Relaxed surfaces of ZrN2Hf2Sn2 (P63/mmc)

Miller indices refer to the conventional cell with roughly a = 3.2 Å, c = 25.1 Å. A slab's termination, or an adsorbate's site, needn't be the most stable one. Unless it was free, the lattice is the bulk crystal's, which may come from another functional.

A (0001) slab (4 Hf, 4 N, 4 Sn and 2 Zr atoms), relaxed in RPBE:
14
Lattice="3.2716 0 0 -1.6358 2.8333 0 0 0 38.3047" pbc="T T F"
Sn 1.636 0.944 7.409
Hf 0 0 10.02
N 0 1.889 11.187
Zr 1.636 0.944 12.627
N 0 1.889 14.036
Hf 0 0 15.301
Sn 1.636 0.944 17.746
Sn 0 1.889 20.559
Hf 0 0 23.004
N 1.636 0.944 24.269
Zr 0 1.889 25.678
N 1.636 0.944 27.118
Hf 0 0 28.285
Sn 0 1.889 30.895

A (0001) slab with H added as an adsorbate (1 H, 16 Hf, 16 N, 16 Sn and 8 Zr atoms), relaxed in RPBE with the first 28 atoms held:
57
Lattice="6.5432 0 0 -3.2716 5.6666 0 0 0 38.3047" pbc="T T F"
Sn 1.636 0.944 6.159
Sn 4.907 0.944 6.159
Sn 0 3.778 6.159
Sn 3.272 3.778 6.159
Hf 0 0 8.77
Hf 3.272 0 8.77
Hf -1.636 2.833 8.77
Hf 1.636 2.833 8.77
N 0 1.889 9.937
N 3.272 1.889 9.937
N -1.636 4.722 9.937
N 1.636 4.722 9.937
Zr 1.636 0.944 11.377
Zr 4.907 0.944 11.377
Zr 0 3.778 11.377
Zr 3.272 3.778 11.377
N 0 1.889 12.786
N 3.272 1.889 12.786
N -1.636 4.722 12.786
N 1.636 4.722 12.786
Hf 0 0 14.051
Hf 3.272 0 14.051
Hf -1.636 2.833 14.051
Hf 1.636 2.833 14.051
Sn 1.636 0.944 16.496
Sn 4.907 0.944 16.496
Sn 0 3.778 16.496
Sn 3.272 3.778 16.496
Sn 1.638 0.943 19.524
Sn 4.91 0.942 19.528
Sn 0.003 3.777 19.528
Sn 3.273 3.777 19.528
Hf 0.005 1.886 21.93
Hf 3.272 1.886 21.93
Hf -1.633 4.724 21.93
Hf 1.638 4.721 21.938
N -1.633 2.832 23.183
N 1.639 2.833 23.19
N -3.27 5.664 23.19
N 0.004 5.664 23.19
Zr 1.639 0.943 24.602
Zr 4.91 0.945 24.592
Zr 0.001 3.775 24.592
Zr 3.276 3.775 24.593
N 0.009 0.002 26.034
N 3.268 0.002 26.034
N -1.633 2.832 26.014
N 1.639 2.825 26.034
Hf -0.018 1.899 27.23
Hf 3.295 1.899 27.23
Hf -1.633 4.697 27.23
Hf 1.639 4.72 27.176
Sn 1.636 0.944 29.586
Sn 4.909 0.939 29.794
Sn 0.005 3.779 29.794
Sn 3.271 3.778 29.79
H 1.641 0.941 31.306

A (0001) slab (16 Hf, 16 N, 16 Sn and 8 Zr atoms), relaxed in RPBE with the first 28 atoms held:
56
Lattice="6.5432 0 0 -3.2716 5.6666 0 0 0 38.3047" pbc="T T F"
Sn 1.636 0.944 6.159
Sn 4.907 0.944 6.159
Sn 0 3.778 6.159
Sn 3.272 3.778 6.159
Hf 0 0 8.77
Hf 3.272 0 8.77
Hf -1.636 2.833 8.77
Hf 1.636 2.833 8.77
N 0 1.889 9.937
N 3.272 1.889 9.937
N -1.636 4.722 9.937
N 1.636 4.722 9.937
Zr 1.636 0.944 11.377
Zr 4.907 0.944 11.377
Zr 0 3.778 11.377
Zr 3.272 3.778 11.377
N 0 1.889 12.786
N 3.272 1.889 12.786
N -1.636 4.722 12.786
N 1.636 4.722 12.786
Hf 0 0 14.051
Hf 3.272 0 14.051
Hf -1.636 2.833 14.051
Hf 1.636 2.833 14.051
Sn 1.636 0.944 16.496
Sn 4.907 0.944 16.496
Sn 0 3.778 16.496
Sn 3.272 3.778 16.496
Sn 1.629 0.949 19.532
Sn 4.9 0.949 19.531
Sn -0.007 3.782 19.531
Sn 3.265 3.782 19.531
Hf -0.008 1.893 21.939
Hf 3.264 1.893 21.939
Hf -1.644 4.727 21.939
Hf 1.628 4.727 21.939
N 3.264 0.004 23.189
N 6.535 0.004 23.189
N 1.628 2.838 23.189
N 4.9 2.838 23.19
Zr 1.628 0.949 24.605
Zr 4.9 0.949 24.605
Zr -0.008 3.782 24.605
Zr 3.264 3.782 24.605
N 3.264 0.005 26.033
N 6.535 0.005 26.033
N 1.628 2.838 26.033
N 4.899 2.838 26.033
Hf -0.008 1.894 27.218
Hf 3.263 1.894 27.218
Hf -1.644 4.727 27.218
Hf 1.627 4.727 27.219
Sn 1.627 0.95 29.81
Sn 4.899 0.949 29.813
Sn -0.008 3.783 29.813
Sn 3.262 3.783 29.813
